Relaxed structures from a DFT study of F on N's site in free-standing monolayer h-BN

They can include metastable forms and reference structures, such as a clean host or a free molecule. Learned potentials proposed many of the starting structures, and made any amorphous part.

A slab (B81FN80, charge +1, net moment 1 μB), relaxed in HSE06:
162
Lattice="22.4557 0 0 -11.2278 19.4472 0 0 0 16" pbc="T T F"
B 21.083 2.233 7.28
N 19.94 1.448 7.528
N -1.264 3.616 7.526
B 18.678 2.177 7.609
N 18.696 3.611 7.595
B 19.93 4.345 7.608
B 17.461 0.009 7.75
N 14.965 1.445 7.746
N 17.454 1.448 7.697
B 16.201 2.17 7.712
N 16.207 3.608 7.696
B 14.958 4.329 7.732
B 17.445 4.334 7.663
N -2.507 5.769 7.699
N 14.962 5.767 7.745
N 17.455 5.769 7.7
B 16.205 6.49 7.738
B 18.697 6.493 7.719
B 9.986 0 7.826
B 12.477 0.002 7.789
B 14.968 0.004 7.765
B 19.954 0.028 7.776
N 9.982 1.441 7.822
N 12.474 1.442 7.781
B 8.74 2.163 7.844
B 11.228 2.164 7.799
B 13.716 2.166 7.76
N 8.731 3.602 7.84
N 11.224 3.604 7.798
N 13.716 3.605 7.756
B -0.027 4.314 7.77
B 9.979 4.325 7.819
B 12.469 4.326 7.779
N -0.009 5.742 7.802
N 9.976 5.764 7.82
N 12.469 5.766 7.786
B -1.257 6.482 7.752
B 8.731 6.485 7.837
B 11.223 6.486 7.808
B 13.714 6.488 7.775
N -3.749 7.926 7.761
N -1.25 7.916 7.783
N 1.243 7.909 7.845
N 8.729 7.924 7.838
N 11.223 7.926 7.819
N 13.717 7.927 7.796
N 16.211 7.927 7.771
B -2.5 8.643 7.782
B -0.003 8.639 7.817
B 2.493 8.637 7.85
B 7.483 8.644 7.846
B 9.977 8.645 7.834
B 12.47 8.646 7.818
B 14.963 8.647 7.797
B 17.458 8.647 7.78
N -4.992 10.084 7.81
N -2.495 10.08 7.807
N 0.001 10.076 7.821
N 2.495 10.076 7.839
N 4.989 10.08 7.847
N 7.484 10.085 7.847
N 9.977 10.087 7.845
N 12.472 10.087 7.839
N 14.967 10.086 7.825
B -3.743 10.802 7.818
B -1.247 10.8 7.817
B 1.249 10.8 7.829
B 3.743 10.801 7.84
B 6.237 10.804 7.847
B 13.72 10.804 7.844
B 16.216 10.803 7.83
N -3.74 12.241 7.838
N -1.244 12.24 7.825
N 1.251 12.24 7.825
N 3.746 12.243 7.834
N 6.241 12.248 7.847
B -2.491 12.961 7.836
B 0.004 12.961 7.824
B 2.498 12.963 7.826
B 4.993 12.966 7.839
N -2.49 14.402 7.845
N 0.005 14.402 7.823
N 2.501 14.405 7.82
N 4.997 14.41 7.836
B -1.242 15.122 7.833
B 1.252 15.124 7.816
B 3.747 15.127 7.822
N -1.242 16.564 7.832
N 1.253 16.566 7.808
N 3.75 16.57 7.808
N 6.248 16.578 7.845
B 0.005 17.285 7.815
B 2.499 17.288 7.798
B 4.993 17.291 7.809
N 0.004 18.727 7.808
N 2.498 18.729 7.783
N 4.995 18.733 7.773
N 7.498 18.745 7.806
B 7.498 -0.002 7.88
N 5.003 1.435 7.947
N 7.491 1.439 7.874
B 6.254 2.162 7.901
N 6.236 3.599 7.89
B 2.493 4.313 7.948
B 4.995 4.323 7.909
B 7.488 4.324 7.861
N 2.484 5.741 7.89
N 4.985 5.756 7.885
N 7.482 5.762 7.854
B 1.24 6.474 7.855
B 3.74 6.475 7.879
B 6.237 6.483 7.864
N 3.738 7.912 7.861
N 6.234 7.92 7.855
B 4.988 8.64 7.854
B 8.731 10.806 7.851
B 11.225 10.805 7.853
N -6.237 12.243 7.855
N 8.733 12.249 7.863
N 11.227 12.248 7.875
N 13.722 12.246 7.87
B -7.483 12.958 7.876
B -4.987 12.96 7.857
B 7.487 12.969 7.859
B 9.98 12.965 7.88
B 12.475 12.961 7.887
N -7.481 14.401 7.903
N -4.985 14.401 7.876
N 7.492 14.416 7.868
N 9.983 14.413 7.904
N 12.477 14.408 7.917
B -8.725 15.111 7.927
B -6.23 15.116 7.903
B -3.736 15.12 7.866
B 6.242 15.131 7.851
B 8.738 15.132 7.892
B 11.23 15.121 7.932
N -6.229 16.56 7.93
N -3.736 16.563 7.876
N 8.745 16.587 7.904
B -4.978 17.279 7.909
B -2.487 17.283 7.853
B 7.489 17.298 7.862
N -4.981 18.723 7.917
N -2.489 18.725 7.851
B 3.78 2.162 7.988
N 1.213 3.565 8.004
N 3.737 3.593 7.957
N -8.721 16.558 7.966
N 11.233 16.576 7.976
B -9.962 17.254 8.004
B -7.468 17.27 7.973
B 9.987 17.293 7.963
N -7.469 18.718 8.018
N 9.995 18.776 8.013
B -6.215 19.441 7.962
N 2.523 1.426 8.099
N -9.954 18.711 8.107
B -8.693 19.425 8.095
B 1.361 2.187 8.179
B 11.262 19.336 8.184
F 0.212 1.322 8.72

A slab (B81FN80), relaxed in HSE06:
162
Lattice="22.4557 0 0 -11.2278 19.4472 0 0 0 16" pbc="T T F"
N 12.475 1.439 6.913
N 14.969 1.434 6.889
N 17.465 1.426 6.899
B 11.23 2.162 6.936
B 13.725 2.158 6.908
B 16.221 2.15 6.912
N 11.238 3.604 6.937
N 13.734 3.599 6.93
B 12.487 4.323 6.94
N 7.492 10.091 6.937
B 6.24 10.805 6.935
B 8.74 10.814 6.94
N 6.236 12.245 6.912
N 8.737 12.256 6.928
B 4.983 12.957 6.915
B 7.484 12.968 6.906
N 2.482 14.396 6.946
N 4.978 14.397 6.889
N 7.479 14.407 6.886
B 3.729 15.116 6.902
B 6.225 15.117 6.872
B 8.725 15.134 6.908
N 1.233 16.559 6.947
N 3.726 16.557 6.879
N 6.219 16.555 6.852
N 8.72 16.573 6.894
B 2.48 17.279 6.903
B 4.972 17.276 6.857
B 7.464 17.272 6.861
N 2.482 18.721 6.891
N 4.971 18.717 6.854
N 7.453 18.708 6.856
B 1.238 19.444 6.917
B 3.729 19.441 6.875
B 6.215 19.436 6.864
B 8.685 19.42 6.912
B 9.972 0.001 6.983
N 9.981 1.442 6.965
N 19.962 1.402 6.96
B 18.722 2.135 6.958
B 8.737 2.166 7
N 8.744 3.607 6.986
N 16.236 3.59 6.955
N 18.747 3.565 7.02
B 7.5 4.33 7.029
B 9.992 4.327 6.957
B 14.987 4.315 6.959
B 17.494 4.297 7.009
N 7.5 5.771 7.005
N 9.994 5.768 6.957
N 12.49 5.764 6.96
N 14.988 5.755 6.996
B 6.253 6.491 7.028
B 8.747 6.491 6.97
B 11.242 6.488 6.961
B 13.739 6.482 6.99
B 16.24 6.468 7.039
N 6.248 7.93 6.986
N 8.745 7.932 6.957
N 11.241 7.93 6.971
N 13.736 7.924 7.017
B 4.997 8.644 6.998
B 7.496 8.651 6.957
B 9.992 8.653 6.96
B 12.488 8.65 7.001
N 2.492 10.072 7.029
N 4.992 10.083 6.963
N 9.989 10.095 6.959
N 12.483 10.094 7.017
B 1.243 10.79 7.047
B 3.739 10.796 6.98
B 11.235 10.818 6.99
N 1.239 12.233 7.021
N 3.735 12.236 6.951
N 11.231 12.263 6.995
B -0.01 12.955 7.041
B 2.485 12.954 6.972
B 9.982 12.982 6.957
B 12.474 12.991 7.038
N -0.013 14.398 7.02
N 9.979 14.427 6.952
B -1.261 15.122 7.042
B 1.234 15.118 6.971
B 11.221 15.162 7.006
N -1.262 16.564 7.024
N 11.213 16.613 7.017
B -0.014 17.283 6.975
B 9.963 17.307 6.953
N -2.506 18.73 7.032
N -0.011 18.725 6.954
N 9.948 18.747 6.954
B 7.475 0.007 7.073
B 22.318 0.165 7.073
N 7.489 1.448 7.055
B 21.282 1.958 7.075
B 6.249 2.173 7.121
N 6.255 3.612 7.107
B -2.428 4.225 7.108
N -2.456 5.687 7.133
N 17.49 5.736 7.053
N 5.008 5.772 7.106
B -3.707 6.434 7.098
B 3.758 6.486 7.119
N -3.724 7.885 7.105
N -1.237 7.884 7.13
N 1.252 7.901 7.127
N 3.751 7.922 7.052
N 16.233 7.911 7.066
B -4.972 8.623 7.09
B -2.483 8.614 7.113
B 0.003 8.619 7.117
B 2.496 8.631 7.07
B 14.984 8.642 7.052
N -4.985 10.072 7.093
N -2.494 10.062 7.101
N -0.002 10.064 7.087
N 14.976 10.087 7.07
B -6.233 10.806 7.087
B -3.74 10.793 7.096
B -1.25 10.788 7.089
B 13.729 10.817 7.052
N -3.751 12.24 7.092
N -1.256 12.233 7.075
N -6.246 12.255 7.094
N 13.72 12.263 7.067
B -7.494 12.99 7.09
B -4.998 12.972 7.096
B -2.504 12.96 7.082
N -7.508 14.44 7.106
N -5.008 14.417 7.101
N -2.509 14.404 7.076
N 12.465 14.439 7.052
B -3.757 15.131 7.09
B -8.757 15.181 7.098
B -6.257 15.151 7.113
N -8.778 16.638 7.133
N -6.266 16.595 7.131
N -3.761 16.574 7.09
B -5.009 17.301 7.119
B -2.51 17.289 7.05
B -10.03 17.393 7.107
N -5.007 18.742 7.13
B 4.974 0.02 7.2
N 5.002 1.458 7.212
N -1.162 3.447 7.179
B 5.014 4.335 7.185
N 0.02 5.708 7.229
N 2.516 5.763 7.209
B -1.224 6.433 7.159
B 1.257 6.458 7.197
B -7.516 17.331 7.161
N -7.522 18.771 7.232
N -10.071 18.878 7.179
B 2.46 0.066 7.359
B 3.776 2.183 7.385
N 3.778 3.622 7.353
B 0.04 4.258 7.357
B 2.531 4.339 7.383
N 2.543 1.476 7.622
N 1.303 3.625 7.62
B 1.448 2.277 8.093
F 0.729 1.863 9.148

A slab (B81FN80, charge -1, net moment 1 μB), relaxed in r2SCAN+rVV10:
162
Lattice="22.4948 0 0 -11.2474 19.4811 0 0 0 16" pbc="T T F"
N -2.48 5.782 6.836
N 0 5.832 6.78
N 2.48 5.782 6.836
B -1.247 6.524 6.788
B 1.247 6.524 6.788
N -3.741 7.942 6.828
N 3.742 7.942 6.828
N -1.25 7.971 6.77
N 1.251 7.971 6.77
B -2.498 8.676 6.8
B 0 8.684 6.771
B 2.499 8.676 6.8
N -2.501 10.122 6.814
N 0 10.129 6.79
N 2.501 10.122 6.814
B -1.251 10.843 6.818
B 1.251 10.843 6.818
N -1.199 3.635 6.908
N 1.2 3.634 6.908
B -2.442 4.321 6.905
B 2.443 4.321 6.905
B 0 4.394 6.853
N 4.973 5.759 6.906
N 7.48 5.757 6.949
N 15.016 5.756 6.95
N 17.522 5.759 6.907
B -3.726 6.49 6.855
B 3.726 6.49 6.854
B 6.224 6.476 6.913
B 8.734 6.474 6.945
B 13.761 6.474 6.946
B 16.272 6.476 6.914
N 6.238 7.925 6.887
N 8.741 7.919 6.925
N 11.248 7.918 6.938
N 13.754 7.919 6.925
N 16.258 7.925 6.888
B 7.489 8.643 6.908
B 9.994 8.638 6.935
B 12.501 8.638 6.935
B 15.007 8.643 6.908
B -4.99 8.655 6.859
B 4.99 8.655 6.858
N -4.996 10.103 6.866
N 4.997 10.103 6.865
N 7.494 10.089 6.915
N 9.996 10.082 6.947
N 12.499 10.082 6.947
N 15.001 10.089 6.915
B -6.246 10.818 6.905
B -3.75 10.834 6.855
B 3.751 10.834 6.855
B 6.247 10.818 6.905
B 8.746 10.807 6.948
B 13.75 10.807 6.948
N -6.249 12.263 6.938
N -3.752 12.278 6.891
N -1.251 12.287 6.86
N 1.252 12.287 6.86
N 3.753 12.278 6.891
N 6.25 12.263 6.938
B -5.004 12.995 6.938
B -2.503 13.003 6.899
B 0 13.006 6.884
B 2.504 13.003 6.899
B 5.004 12.995 6.938
N -2.505 14.446 6.95
N 0 14.449 6.937
B -0.934 2.176 7.035
B 0.935 2.176 7.035
B 11.248 2.157 7.048
N 3.69 3.592 6.977
N 6.207 3.596 7.01
N 8.727 3.598 7.018
N 11.248 3.598 7.02
N 13.768 3.598 7.019
N 16.288 3.596 7.011
N 18.805 3.592 6.977
B 4.943 4.306 6.963
B 7.464 4.311 6.992
B 9.987 4.313 7.001
B 12.509 4.313 7.002
B 15.031 4.311 6.993
B 17.552 4.306 6.964
N 9.991 5.756 6.967
N 12.504 5.756 6.967
B 11.248 6.474 6.956
B 11.248 10.803 6.968
N 8.747 12.25 6.987
N 11.248 12.244 7.016
N 13.748 12.249 6.987
B 7.501 12.98 6.988
B 9.998 12.969 7.039
B 12.497 12.969 7.039
B 14.995 12.98 6.988
N -7.502 14.421 7.042
N -5.007 14.438 6.987
N 2.505 14.446 6.95
N 5.007 14.438 6.987
N 7.503 14.421 7.042
B -6.26 15.158 7.042
B -3.759 15.164 6.992
B -1.253 15.167 6.967
B 1.254 15.167 6.967
B 3.76 15.164 6.992
B 6.261 15.158 7.043
N -3.764 16.606 7.038
N -1.255 16.608 7.014
N 1.255 16.608 7.014
N 3.764 16.606 7.038
B -2.513 17.326 7.04
B 0 17.327 7.03
B 2.513 17.326 7.041
B 4.939 0.003 7.133
B 7.463 0.002 7.078
B 9.987 0.002 7.063
B 12.509 0.002 7.063
B 15.032 0.002 7.08
B 17.556 0.003 7.134
N 4.907 1.441 7.102
N 7.453 1.443 7.07
N 9.984 1.443 7.06
N 12.511 1.443 7.06
N 15.042 1.443 7.071
N 17.589 1.441 7.103
B 3.598 2.143 7.076
B 18.898 2.143 7.077
B 6.174 2.153 7.061
B 8.716 2.156 7.05
B 13.779 2.156 7.051
B 16.321 2.153 7.063
N 9.998 14.405 7.118
N 12.497 14.405 7.118
B 8.754 15.139 7.116
B 13.742 15.139 7.116
N -6.268 16.599 7.098
N 6.268 16.599 7.099
B -5.023 17.326 7.08
B 5.023 17.326 7.08
N -5.036 18.766 7.097
N -2.518 18.767 7.065
N 0 18.768 7.058
N 2.519 18.767 7.066
N 5.037 18.766 7.098
N 2.311 1.434 7.153
N 20.184 1.434 7.153
B 11.248 15.126 7.195
N -8.757 16.573 7.195
N 8.757 16.573 7.195
B -7.525 17.323 7.176
B 7.526 17.323 7.177
N -7.551 18.763 7.212
N 7.552 18.764 7.212
B 2.422 0.009 7.335
B 20.074 0.009 7.336
N 11.248 16.55 7.353
B 10.002 17.284 7.371
B 12.493 17.284 7.371
N -10.004 18.698 7.595
N 10.005 18.698 7.595
B 11.248 19.248 8.085
F 0 0.467 9.23

A slab (B81FN80, charge -1, net moment 1 μB), relaxed in HSE06:
162
Lattice="22.4557 0 0 -11.2278 19.4472 0 0 0 16" pbc="T T F"
N 0 5.825 6.814
B -1.244 6.515 6.826
B 1.245 6.515 6.826
N -1.248 7.959 6.819
N 1.248 7.959 6.819
B -2.494 8.662 6.845
B 0 8.671 6.821
B 2.494 8.662 6.845
N 0 10.113 6.835
N -1.197 3.63 6.899
N 1.197 3.63 6.898
N 3.683 3.587 6.949
N 18.773 3.587 6.95
B -2.437 4.316 6.901
B 2.438 4.316 6.901
B 4.934 4.299 6.948
B 17.522 4.299 6.948
B 0 4.389 6.861
N -2.475 5.774 6.859
N 2.475 5.774 6.858
N 4.964 5.75 6.918
N 17.492 5.75 6.917
B -3.719 6.48 6.88
B 3.719 6.48 6.88
B 6.213 6.465 6.932
B 16.243 6.465 6.931
N -3.735 7.93 6.867
N 3.735 7.93 6.867
N 6.227 7.912 6.92
N 16.229 7.912 6.919
B -4.981 8.64 6.893
B 4.981 8.64 6.893
B 7.476 8.628 6.936
B 14.98 8.628 6.935
N -4.988 10.086 6.894
N -2.496 10.105 6.855
N 2.497 10.105 6.855
N 4.988 10.086 6.895
N 7.481 10.071 6.933
N 14.975 10.071 6.932
B -6.236 10.8 6.917
B -3.744 10.816 6.881
B -1.249 10.825 6.853
B 1.249 10.825 6.853
B 3.744 10.816 6.881
B 6.236 10.8 6.918
B 8.73 10.788 6.949
B 13.726 10.788 6.949
N -6.238 12.242 6.926
N 6.238 12.242 6.927
N -3.746 12.258 6.895
N -1.249 12.267 6.875
N 1.249 12.267 6.875
N 3.746 12.258 6.896
B -4.995 12.973 6.92
B -2.499 12.982 6.895
B 0 12.985 6.885
B 2.499 12.982 6.895
B 4.996 12.973 6.921
N -4.998 14.414 6.941
N -2.501 14.422 6.916
N 0 14.425 6.907
N 2.501 14.422 6.916
N 4.999 14.414 6.942
B -3.753 15.139 6.939
B -1.251 15.142 6.921
B 1.252 15.142 6.921
B 3.753 15.139 6.94
N -1.253 16.581 6.94
N 1.253 16.581 6.941
B 0 17.298 6.948
B 4.929 0.004 7.048
B 7.45 0.003 6.991
B 9.969 0.003 6.974
B 12.487 0.003 6.974
B 15.006 0.003 6.991
B 17.527 0.004 7.049
N 4.897 1.439 7.03
N 7.439 1.441 6.996
N 9.966 1.441 6.983
N 12.49 1.441 6.983
N 15.017 1.441 6.996
N 17.559 1.439 7.031
B 3.59 2.139 7.018
B 6.162 2.149 7.001
B 16.293 2.149 7.001
B 18.866 2.139 7.019
B -0.931 2.173 6.986
B 0.932 2.173 6.986
B 8.7 2.152 6.988
B 11.228 2.153 6.984
B 13.756 2.152 6.988
N 6.196 3.59 6.977
N 8.712 3.592 6.985
N 11.228 3.592 6.986
N 13.744 3.592 6.984
N 16.26 3.59 6.977
B 7.451 4.304 6.974
B 9.969 4.306 6.983
B 12.487 4.306 6.982
B 15.005 4.304 6.973
N 7.466 5.747 6.958
N 9.974 5.747 6.976
N 12.482 5.747 6.976
N 14.99 5.747 6.957
B 8.719 6.463 6.964
B 11.228 6.463 6.974
B 13.737 6.463 6.963
N 8.725 7.906 6.954
N 11.228 7.904 6.966
N 13.73 7.906 6.954
B 9.976 8.623 6.96
B 12.479 8.623 6.959
N 9.978 10.065 6.958
N 12.478 10.065 6.957
B 11.228 10.785 6.965
N 8.732 12.228 6.96
N 11.228 12.223 6.983
N 13.724 12.228 6.96
B 9.98 12.947 6.994
B 12.475 12.947 6.993
B 7.487 12.958 6.955
B 14.968 12.958 6.954
N -7.489 14.397 6.98
N 7.489 14.397 6.981
N 9.981 14.382 7.047
N 12.475 14.382 7.046
B -6.25 15.133 6.978
B 6.25 15.133 6.979
B 8.739 15.114 7.041
B 13.717 15.114 7.04
N -6.258 16.572 7.015
N -3.758 16.578 6.961
N 3.758 16.578 6.962
N 6.258 16.572 7.016
B -5.015 17.297 6.994
B -2.509 17.298 6.958
B 2.509 17.298 6.958
B 5.015 17.297 6.996
N -5.029 18.735 7.006
N -2.514 18.736 6.973
N 0 18.737 6.965
N 2.515 18.736 6.974
N 5.029 18.735 7.007
N 2.305 1.432 7.083
N 20.15 1.432 7.083
B 11.228 15.101 7.116
N -8.742 16.546 7.106
N 8.742 16.546 7.108
B -7.513 17.294 7.088
B 7.513 17.294 7.089
N -7.539 18.732 7.123
N 7.54 18.732 7.124
B 2.416 0.009 7.254
B 20.04 0.009 7.255
N 11.228 16.524 7.264
B 9.985 17.256 7.286
B 12.471 17.256 7.285
N -9.987 18.666 7.516
N 9.987 18.665 7.517
B 11.228 19.207 8.021
F 0.001 0.421 9.186

A slab (B81FN80, charge -2, net moment 2 μB), relaxed in r2SCAN+rVV10:
162
Lattice="22.4948 0 0 -11.2474 19.4811 0 0 0 16" pbc="T T F"
B 6.232 15.144 6.843
N 3.725 16.581 6.841
N 6.219 16.577 6.815
B 4.976 17.303 6.819
B 7.469 17.303 6.818
N 4.968 18.743 6.815
N 7.445 18.729 6.803
B 3.734 19.471 6.843
B 6.222 19.463 6.818
B 9.989 0.001 6.945
N 10 1.445 6.944
N 12.497 1.44 6.894
N 14.995 1.433 6.861
N 17.496 1.421 6.853
N 19.996 1.386 6.898
B 16.261 2.146 6.875
B 18.78 2.119 6.903
B 11.253 2.165 6.921
B 13.754 2.159 6.887
N 11.261 3.61 6.928
N 13.762 3.604 6.908
N 16.27 3.591 6.915
B 12.516 4.329 6.924
B 15.024 4.317 6.924
N 12.516 5.775 6.938
B 11.267 6.5 6.945
N 11.264 7.946 6.949
B 10.013 8.671 6.945
N 5.002 10.102 6.945
N 7.507 10.111 6.929
N 10.009 10.116 6.938
B 3.746 10.815 6.946
B 6.252 10.827 6.922
B 8.757 10.839 6.925
N 3.74 12.257 6.914
N 6.246 12.267 6.895
N 8.753 12.281 6.909
B 2.488 12.976 6.92
B 4.99 12.98 6.888
B 7.497 12.996 6.888
B 10.001 13.017 6.925
N -0.016 14.421 6.945
N 2.482 14.418 6.894
N 4.982 14.419 6.859
N 7.489 14.434 6.862
N 9.996 14.459 6.915
B 1.234 15.142 6.91
B 3.732 15.14 6.863
B 8.74 15.173 6.876
N 1.231 16.586 6.894
N 8.729 16.606 6.854
B -0.016 17.312 6.92
B 2.481 17.307 6.862
B 9.975 17.369 6.903
N -0.012 18.756 6.914
N 2.481 18.75 6.858
N 9.949 18.789 6.898
B 8.691 19.448 6.855
B 1.239 19.477 6.888
B 7.488 0.008 7.022
B 22.328 0.267 7.006
N 7.505 1.451 7.02
B 21.393 1.886 7.006
B 8.754 2.17 6.98
N 8.763 3.615 6.978
N 18.788 3.564 6.963
B -2.405 4.209 7.049
B 7.515 4.338 7.02
B 10.013 4.335 6.951
B 17.544 4.292 6.956
N 17.527 5.742 6.993
N 7.517 5.783 7.002
N 10.016 5.78 6.952
N 15.019 5.764 6.952
B -3.702 6.435 7.033
B 6.265 6.503 7.02
B 8.765 6.504 6.967
B 13.771 6.491 6.952
B 16.279 6.473 6.982
N -3.726 7.898 7.036
N 3.76 7.938 7.021
N 6.263 7.946 6.978
N 8.764 7.948 6.952
N 13.764 7.939 6.967
N 16.266 7.923 7
B -4.975 8.635 7.02
B -2.484 8.627 7.041
B 0.004 8.633 7.049
B 2.501 8.645 7.023
B 5.007 8.66 6.98
B 7.511 8.669 6.952
B 12.515 8.668 6.96
B 15.016 8.657 6.989
N -4.992 10.089 7.024
N -2.497 10.081 7.028
N -0.002 10.083 7.014
N 2.497 10.091 6.98
N 12.508 10.115 6.967
N 15.005 10.106 7.001
B -6.242 10.827 7.017
B -3.745 10.812 7.025
B -1.252 10.806 7.012
B 1.244 10.808 6.983
B 11.258 10.845 6.952
B 13.755 10.841 6.989
N -6.255 12.278 7.024
N -3.756 12.262 7.02
N -1.259 12.254 6.993
N 1.239 12.253 6.954
N 11.252 12.29 6.952
N 13.745 12.289 7
B -7.507 13.019 7.021
B -5.006 12.996 7.025
B -2.508 12.982 7.003
B -0.011 12.976 6.965
B 12.496 13.026 6.982
N -5.015 14.443 7.028
N -2.514 14.428 6.993
N -7.52 14.47 7.036
N 12.487 14.472 6.993
B -1.265 15.148 6.964
B -8.775 15.222 7.033
B -6.268 15.181 7.041
B -3.764 15.159 7.012
B 11.24 15.211 6.957
N -3.766 16.602 7.014
N -1.266 16.592 6.954
N 11.231 16.654 6.963
B -5.019 17.333 7.048
B -2.515 17.319 6.983
B -10.054 17.458 7.049
N -2.51 18.763 6.979
B 4.98 0.02 7.14
B 6.257 2.176 7.085
N -1.147 3.449 7.12
N 6.27 3.62 7.087
N -2.452 5.693 7.069
N 5.021 5.784 7.087
B -1.222 6.44 7.097
B 1.258 6.467 7.14
B 3.764 6.495 7.085
N -1.236 7.901 7.059
N 1.256 7.918 7.067
N -6.273 16.625 7.059
N -8.793 16.676 7.07
B -7.53 17.367 7.097
N -5.012 18.774 7.067
N -10.083 18.927 7.12
N 5.013 1.462 7.156
B 5.022 4.342 7.16
N 0.023 5.724 7.174
N 2.523 5.775 7.156
N -7.528 18.804 7.174
B 2.453 0.063 7.3
B 3.775 2.184 7.331
N 3.788 3.63 7.311
B 0.032 4.257 7.3
B 2.53 4.342 7.331
N 2.55 1.48 7.558
N 1.307 3.633 7.557
B 1.454 2.283 8.05
F 0.849 1.933 9.197

A slab (B81FN80, charge -2), relaxed in HSE06:
162
Lattice="22.4557 0 0 -11.2278 19.4472 0 0 0 16" pbc="T T F"
B 0 4.377 6.932
N -2.482 5.769 6.928
N 0 5.8 6.898
N 2.483 5.769 6.929
B -3.732 6.484 6.939
B -1.249 6.508 6.904
B 1.249 6.508 6.904
B 3.732 6.484 6.939
N -3.737 7.926 6.927
N -1.248 7.944 6.899
N 1.249 7.944 6.899
N 3.738 7.926 6.927
B -4.986 8.642 6.942
B 4.987 8.642 6.943
B -2.496 8.658 6.914
B 0 8.663 6.899
B 2.497 8.658 6.914
N -4.988 10.083 6.946
N -2.496 10.097 6.921
N 0 10.101 6.909
N 2.497 10.097 6.921
N 4.989 10.083 6.946
B -3.745 10.812 6.94
B -1.249 10.819 6.922
B 1.249 10.819 6.922
B 3.745 10.812 6.94
N -1.249 12.259 6.942
N 1.249 12.259 6.942
B 9.97 0.002 7.038
B 12.486 0.002 7.039
N 9.968 1.441 7.039
N 12.488 1.441 7.039
B -1.036 2.196 7.048
B 1.037 2.196 7.048
B 8.707 2.154 7.038
B 11.228 2.154 7.034
B 13.749 2.154 7.038
N -1.213 3.619 6.961
N 1.214 3.619 6.962
N 3.695 3.59 7.006
N 6.204 3.592 7.022
N 8.716 3.593 7.024
N 11.228 3.593 7.024
N 13.741 3.593 7.024
N 16.253 3.592 7.023
N 18.761 3.59 7.006
B -2.468 4.327 6.965
B 2.469 4.327 6.965
B 4.956 4.308 6.997
B 7.463 4.308 7.012
B 9.973 4.308 7.015
B 12.484 4.308 7.016
B 14.994 4.308 7.012
B 17.501 4.308 6.997
N 7.471 5.749 6.99
N 9.975 5.748 7
N 12.481 5.748 7.001
N 14.985 5.749 6.99
N 4.971 5.751 6.966
N 17.485 5.751 6.966
B 6.224 6.47 6.971
B 8.725 6.467 6.989
B 11.228 6.466 6.995
B 13.732 6.467 6.989
B 16.232 6.47 6.971
N 6.23 7.913 6.958
N 8.728 7.908 6.98
N 11.228 7.906 6.988
N 13.729 7.907 6.98
N 16.226 7.913 6.958
B 7.48 8.63 6.969
B 9.978 8.626 6.985
B 12.478 8.626 6.985
B 14.976 8.63 6.969
N 7.483 10.072 6.972
N 9.979 10.066 6.991
N 12.477 10.066 6.991
N 14.974 10.072 6.972
B 6.238 10.799 6.966
B 8.732 10.789 6.991
B 11.228 10.785 7.004
B 13.725 10.789 6.991
B 16.218 10.799 6.966
N -6.238 12.24 6.983
N 6.239 12.24 6.984
N 8.732 12.229 7.014
N 11.228 12.224 7.035
N 13.724 12.229 7.014
N -3.746 12.253 6.958
N 3.746 12.253 6.958
B -4.995 12.97 6.982
B -2.499 12.977 6.961
B 0 12.979 6.953
B 2.499 12.977 6.961
B 4.996 12.97 6.983
B 7.488 12.955 7.014
B 14.969 12.955 7.014
N -7.489 14.396 7.049
N -4.999 14.412 7.01
N -2.501 14.418 6.985
N 0 14.42 6.977
N 2.501 14.418 6.985
N 4.999 14.412 7.01
N 7.49 14.396 7.049
B -6.249 15.128 7.048
B -3.752 15.135 7.009
B -1.251 15.138 6.991
B 1.252 15.138 6.991
B 3.753 15.135 7.009
B 6.249 15.128 7.048
N -3.758 16.577 7.033
N -1.253 16.578 7.013
N 1.254 16.578 7.013
N 3.759 16.577 7.033
B -2.507 17.295 7.029
B 0 17.295 7.02
B 2.508 17.295 7.029
N -2.514 18.735 7.041
N 0 18.735 7.034
N 2.515 18.735 7.042
B 4.937 0.002 7.105
B 7.454 0.002 7.054
B 15.002 0.002 7.055
B 17.52 0.002 7.106
N 2.321 1.442 7.141
N 4.906 1.442 7.084
N 7.444 1.441 7.051
N 15.012 1.441 7.051
N 17.55 1.442 7.085
N 20.135 1.442 7.14
B 3.627 2.149 7.074
B 18.829 2.149 7.074
B 6.179 2.152 7.052
B 16.278 2.152 7.052
B 9.981 12.944 7.051
B 12.476 12.944 7.051
N 9.981 14.382 7.111
N 12.475 14.382 7.111
B 8.738 15.108 7.109
B 13.718 15.108 7.109
N -6.258 16.572 7.086
N 6.259 16.572 7.086
B -5.012 17.294 7.064
B 5.013 17.294 7.064
N -5.029 18.735 7.071
N 5.03 18.735 7.072
B 11.228 15.095 7.178
N -8.742 16.546 7.177
N 8.742 16.546 7.177
B -7.511 17.288 7.155
B 7.511 17.288 7.155
N -7.541 18.735 7.179
N 7.542 18.735 7.179
N 11.228 16.525 7.321
B 9.984 17.246 7.343
B 12.472 17.246 7.343
B -8.806 19.443 7.31
B 8.807 19.443 7.31
N -9.987 18.668 7.568
N 9.988 18.668 7.567
B 11.228 19.219 8.038
F 0 0.591 9.102
